Relaxed structures from a DFT study of the reaction NH2(g) + H* → NH3(g) (abstraction by a radical) at a surface N adatom on H-covered AlN(0001)-2×2 with N adatoms

They can include metastable forms and reference structures, such as a clean host or a free molecule. Learned potentials proposed many of the starting structures, and made any amorphous part.

A slab (Al48B3F9H15N51), relaxed in r2SCAN+rVV10 with the first 45 atoms held:
126
Lattice="10.7519 0 0 -5.3759 9.3114 0 0 0 27.5" pbc="T T F"
F 3.006 1.156 6
F 8.248 2.026 6
F -0.502 3.026 6
F -2.37 4.259 6
F 2.872 5.129 6
F 4.874 6.13 6
F 3.006 7.363 6
F -2.504 8.233 6
F -0.502 9.234 6
B 3.584 0 6.457
B -1.792 3.104 6.457
B 3.584 6.208 6.457
H 8.96 0 6.987
H 0.896 1.552 6.987
H 6.272 1.552 6.987
H 3.584 3.104 6.987
H 0.896 4.656 6.987
H 6.272 4.656 6.987
H -1.792 6.208 6.987
H -4.48 7.76 6.987
H 0.896 7.76 6.987
N 3.584 0 7.997
N 8.96 0 7.997
N 0.896 1.552 7.997
N 6.272 1.552 7.997
N -1.792 3.104 7.997
N 3.584 3.104 7.997
N 0.896 4.656 7.997
N 6.272 4.656 7.997
N -1.792 6.208 7.997
N 3.584 6.208 7.997
N -4.48 7.76 7.997
N 0.896 7.76 7.997
Al 1.792 0 8.585
Al 7.168 0 8.585
Al -0.896 1.552 8.585
Al 4.48 1.552 8.585
Al 1.792 3.104 8.585
Al 7.168 3.104 8.585
Al -0.896 4.656 8.585
Al 4.48 4.656 8.585
Al -3.584 6.208 8.585
Al 1.792 6.208 8.585
Al -0.896 7.76 8.585
Al 4.48 7.76 8.585
N 7.172 0.006 10.467
N 9.852 1.545 10.474
N 4.484 1.559 10.463
N 1.796 3.11 10.467
N 7.164 3.097 10.474
N 4.476 4.649 10.474
N -0.892 4.663 10.463
N -3.58 6.214 10.467
N 1.788 6.201 10.474
N -0.9 7.753 10.474
N 4.484 7.766 10.463
N -3.588 9.305 10.474
Al 3.591 0.012 11.084
Al 0.895 1.55 11.066
Al 6.257 1.553 11.103
Al -1.785 3.115 11.084
Al 3.593 3.092 11.103
Al 0.881 4.657 11.103
Al 6.271 4.654 11.066
Al -1.783 6.196 11.103
Al 3.591 6.219 11.084
Al 0.895 7.758 11.066
Al 6.257 7.761 11.103
Al 3.593 9.3 11.103
N 0.897 1.554 12.917
N 6.273 4.658 12.917
N 0.897 7.762 12.917
N 3.598 0.024 12.981
N 6.247 1.551 12.991
N -1.778 3.128 12.981
N 3.596 3.082 12.991
N 0.871 4.655 12.992
N -1.78 6.186 12.992
N 3.598 6.231 12.981
N 6.247 7.759 12.991
N 3.596 9.289 12.991
Al 1.787 0.013 13.542
Al -0.882 1.554 13.542
Al 1.785 3.092 13.548
Al 7.163 3.117 13.542
Al 4.494 4.658 13.542
Al 1.787 6.221 13.542
Al 7.161 6.196 13.548
Al -0.882 7.762 13.542
Al 1.785 9.3 13.548
Al 4.48 1.551 13.712
Al -0.896 4.655 13.713
Al 4.48 7.759 13.713
N 1.776 0.032 15.385
N -0.861 1.554 15.385
N 1.775 3.074 15.39
N 7.152 3.135 15.385
N 4.515 4.658 15.385
N 1.776 6.239 15.385
N 7.151 6.178 15.39
N -0.861 7.762 15.385
N 1.775 9.282 15.389
N 4.481 1.554 15.835
N -0.895 4.657 15.834
N 4.481 7.761 15.835
Al 0.896 1.552 16.018
Al 6.272 4.656 16.018
Al 0.896 7.76 16.018
Al 8.868 0.163 16.148
Al 6.459 1.554 16.148
Al 8.868 2.944 16.148
Al 3.492 3.267 16.148
Al 1.084 4.658 16.148
Al 3.492 6.048 16.148
Al -1.884 6.371 16.147
Al -4.292 7.762 16.148
Al -1.884 9.152 16.148
N 8.066 1.555 17.334
N 2.69 4.659 17.334
N -2.686 7.763 17.333
H 0.894 1.547 17.648
H 6.269 4.65 17.648
H 0.893 7.754 17.648
H 8.066 1.555 18.346
H 2.69 4.659 18.346
H -2.686 7.763 18.346

A slab (Al48B3F9H17N52, net moment 1 μB), relaxed in r2SCAN+rVV10 with the first 45 atoms held:
129
Lattice="10.7519 0 0 -5.3759 9.3114 0 0 0 27.5" pbc="T T F"
F 3.006 1.156 6
F 8.248 2.026 6
F -0.502 3.026 6
F -2.37 4.259 6
F 2.872 5.129 6
F 4.874 6.13 6
F 3.006 7.363 6
F -2.504 8.233 6
F -0.502 9.234 6
B 3.584 0 6.457
B -1.792 3.104 6.457
B 3.584 6.208 6.457
H 8.96 0 6.987
H 0.896 1.552 6.987
H 6.272 1.552 6.987
H 3.584 3.104 6.987
H 0.896 4.656 6.987
H 6.272 4.656 6.987
H -1.792 6.208 6.987
H -4.48 7.76 6.987
H 0.896 7.76 6.987
N 3.584 0 7.997
N 8.96 0 7.997
N 0.896 1.552 7.997
N 6.272 1.552 7.997
N -1.792 3.104 7.997
N 3.584 3.104 7.997
N 0.896 4.656 7.997
N 6.272 4.656 7.997
N -1.792 6.208 7.997
N 3.584 6.208 7.997
N -4.48 7.76 7.997
N 0.896 7.76 7.997
Al 1.792 0 8.585
Al 7.168 0 8.585
Al -0.896 1.552 8.585
Al 4.48 1.552 8.585
Al 1.792 3.104 8.585
Al 7.168 3.104 8.585
Al -0.896 4.656 8.585
Al 4.48 4.656 8.585
Al -3.584 6.208 8.585
Al 1.792 6.208 8.585
Al -0.896 7.76 8.585
Al 4.48 7.76 8.585
N 7.173 0.011 10.468
N 9.846 1.544 10.488
N 4.487 1.559 10.463
N 1.793 3.114 10.458
N 7.166 3.096 10.476
N -0.888 4.655 10.466
N 4.483 4.654 10.469
N -3.58 6.209 10.466
N 1.79 6.204 10.482
N -0.886 7.746 10.466
N 4.473 7.77 10.467
N -3.599 9.307 10.463
Al -1.791 9.31 11.046
Al 0.896 1.561 11.063
Al 6.264 1.554 11.115
Al -1.791 3.118 11.096
Al 3.589 3.103 11.088
Al 6.272 4.645 11.078
Al 0.887 4.658 11.112
Al -1.778 6.193 11.089
Al 3.594 6.214 11.092
Al 0.907 7.769 11.08
Al 6.251 7.757 11.085
Al 3.581 9.299 11.124
N 0.903 1.573 12.918
N 6.281 4.64 12.937
N 0.921 7.793 12.943
N -1.804 9.296 12.913
N 6.248 1.557 13.01
N -1.783 3.133 13.008
N 3.589 3.1 12.956
N 0.885 4.663 13.005
N -1.769 6.182 12.967
N 3.607 6.219 12.991
N 6.235 7.747 12.962
N 3.581 9.293 13.038
Al 1.773 0.001 13.493
Al -0.873 1.562 13.525
Al 7.171 6.196 13.517
Al -0.876 7.759 13.509
Al 7.147 0.023 13.645
Al 4.42 1.528 13.617
Al 1.813 3.105 13.587
Al 7.162 3.11 13.6
Al 4.498 4.64 13.574
Al 1.799 6.235 13.554
Al -0.878 4.673 13.707
Al 4.486 7.744 13.708
N 1.729 0.001 15.324
N -3.569 6.189 15.346
N -0.838 7.743 15.346
N -0.813 1.57 15.377
N 1.837 3.093 15.439
N 4.559 4.644 15.424
N 1.803 6.282 15.394
N 4.326 1.453 15.499
N 7.169 3.109 15.494
N 7.127 0.087 15.568
N -0.864 4.681 15.808
N 4.49 7.753 15.814
Al 0.967 1.555 16.004
Al 6.316 4.706 16.047
Al -1.914 9.132 15.998
Al 8.931 0.143 16.119
Al 6.1 1.662 16.113
Al 8.945 3.008 16.101
Al -1.864 6.381 16.126
Al -4.289 7.75 16.122
Al 0.889 7.776 16.063
Al 1.14 4.679 16.161
Al 3.511 6.036 16.158
Al 3.627 3.216 16.302
N -2.678 7.782 17.281
N 2.697 4.715 17.366
N 8.833 1.587 17.485
H 1.007 1.475 17.638
N 5.178 2.486 17.644
H 6.439 4.938 17.658
H 0.797 7.683 17.686
H 4.726 1.796 18.243
H 9.454 1.592 18.295
H 5.637 3.143 18.27
H -2.653 7.822 18.292
H 2.69 4.753 18.378

A slab (Al48B3F9H14N51, net moment 1 μB), relaxed in r2SCAN+rVV10 with the first 45 atoms held:
125
Lattice="10.7519 0 0 -5.3759 9.3114 0 0 0 27.5" pbc="T T F"
F 3.006 1.156 6
F 8.248 2.026 6
F -0.502 3.026 6
F -2.37 4.259 6
F 2.872 5.129 6
F 4.874 6.13 6
F 3.006 7.363 6
F -2.504 8.233 6
F -0.502 9.234 6
B 3.584 0 6.457
B -1.792 3.104 6.457
B 3.584 6.208 6.457
H 8.96 0 6.987
H 0.896 1.552 6.987
H 6.272 1.552 6.987
H 3.584 3.104 6.987
H 0.896 4.656 6.987
H 6.272 4.656 6.987
H -1.792 6.208 6.987
H -4.48 7.76 6.987
H 0.896 7.76 6.987
N 3.584 0 7.997
N 8.96 0 7.997
N 0.896 1.552 7.997
N 6.272 1.552 7.997
N -1.792 3.104 7.997
N 3.584 3.104 7.997
N 0.896 4.656 7.997
N 6.272 4.656 7.997
N -1.792 6.208 7.997
N 3.584 6.208 7.997
N -4.48 7.76 7.997
N 0.896 7.76 7.997
Al 1.792 0 8.585
Al 7.168 0 8.585
Al -0.896 1.552 8.585
Al 4.48 1.552 8.585
Al 1.792 3.104 8.585
Al 7.168 3.104 8.585
Al -0.896 4.656 8.585
Al 4.48 4.656 8.585
Al -3.584 6.208 8.585
Al 1.792 6.208 8.585
Al -0.896 7.76 8.585
Al 4.48 7.76 8.585
N 7.172 0.006 10.467
N 9.853 1.546 10.473
N 4.483 1.559 10.463
N 1.796 3.111 10.467
N 7.163 3.097 10.473
N 4.476 4.649 10.474
N -0.892 4.663 10.463
N -3.581 6.214 10.467
N 1.788 6.2 10.474
N -0.899 7.753 10.474
N 4.484 7.766 10.463
N -3.588 9.305 10.473
Al 3.591 0.011 11.083
Al 0.896 1.551 11.066
Al 6.258 1.553 11.102
Al -1.786 3.115 11.083
Al 3.592 3.092 11.104
Al 0.881 4.657 11.104
Al 6.27 4.654 11.066
Al -1.784 6.196 11.103
Al 3.591 6.219 11.085
Al 0.896 7.757 11.067
Al 6.258 7.761 11.102
Al 3.593 9.3 11.102
N 0.898 1.556 12.918
N 6.271 4.658 12.918
N 0.899 7.76 12.919
N 3.599 0.022 12.979
N 6.247 1.55 12.99
N -1.78 3.128 12.979
N 3.597 3.081 12.994
N 0.87 4.655 12.994
N -1.781 6.185 12.99
N 3.598 6.232 12.984
N 6.247 7.76 12.99
N 3.597 9.291 12.99
Al 1.789 0.014 13.541
Al -0.882 1.556 13.541
Al 7.162 3.116 13.541
Al 4.492 4.658 13.546
Al 1.788 6.219 13.546
Al 7.16 6.197 13.547
Al -0.882 7.761 13.541
Al 1.787 9.299 13.548
Al 1.786 3.094 13.552
Al 4.481 1.548 13.711
Al -0.9 4.655 13.711
Al 4.481 7.762 13.711
N 1.779 0.033 15.383
N -0.861 1.557 15.383
N 1.775 3.074 15.396
N 7.15 3.134 15.383
N 4.516 4.658 15.392
N 1.776 6.24 15.392
N 7.148 6.179 15.388
N -0.861 7.759 15.383
N 1.778 9.28 15.388
N 4.486 1.545 15.828
N -0.905 4.657 15.828
N 4.486 7.77 15.828
Al 0.894 1.548 16.024
Al 6.276 4.656 16.024
Al 0.894 7.763 16.024
Al 8.869 0.167 16.148
Al 6.462 1.551 16.148
Al 8.864 2.944 16.148
Al 3.506 3.244 16.15
Al 3.506 6.072 16.15
Al -1.888 6.372 16.148
Al -4.29 7.765 16.148
Al -1.883 9.148 16.148
Al 1.056 4.658 16.15
N 8.066 1.555 17.332
N 2.689 4.66 17.276
N -2.686 7.762 17.332
H 0.882 1.527 17.65
H 6.292 4.65 17.65
H 0.882 7.773 17.651
H 8.066 1.555 18.345
H -2.686 7.763 18.345
